Relaxed surfaces of TaVO4 (I41md)

Miller indices refer to the conventional cell with roughly a = 6.6 Å, c = 6.1 Å. A slab's termination, or an adsorbate's site, needn't be the most stable one. Unless it was free, the lattice is the bulk crystal's, which may come from another functional.

A (100) slab (32 O, 8 Ta and 8 V atoms, net moment 16 μB), relaxed in r2SCAN:
48
Lattice="6.0573 0 0 0 6.6133 0 0 0 27.492" pbc="T T F"
O 1.433 0 7.396
O 4.454 0 7.448
Ta 5.993 0 8.463
V 2.916 0 8.574
O 6.031 2.047 8.643
O 2.9 2.055 8.611
O 2.9 4.558 8.611
O 6.031 4.567 8.643
Ta 1.486 3.307 9.015
V 4.436 3.307 8.967
O 1.468 0 9.982
O 4.482 0 10.002
O 4.439 3.307 10.823
O 1.499 3.307 10.855
V 1.45 0 11.87
Ta 4.544 0 11.901
O 5.957 1.333 12.039
O 5.957 5.28 12.039
O 3.016 1.327 12.063
O 3.016 5.287 12.063
V 5.988 3.307 12.165
Ta 3.062 3.307 12.322
O 1.489 3.307 13.454
O 4.474 3.307 13.539
O 1.445 0 13.953
O 4.518 0 14.038
Ta 0.033 0 15.17
V 2.96 0 15.327
O 6.045 1.98 15.429
O 6.045 4.633 15.429
O 2.929 1.974 15.453
O 2.929 4.64 15.453
Ta 1.515 3.307 15.591
V 4.479 3.307 15.622
O 4.528 0 16.637
O 1.411 0 16.669
O 1.453 3.307 17.49
O 4.497 3.307 17.51
V 1.408 0 18.525
Ta 4.515 0 18.477
O 3.002 1.26 18.849
O 3.002 5.353 18.849
O 5.929 1.252 18.881
V 5.945 3.307 18.918
O 5.929 5.362 18.881
Ta 2.965 3.307 19.029
O 1.426 3.307 20.044
O 4.462 3.307 20.096
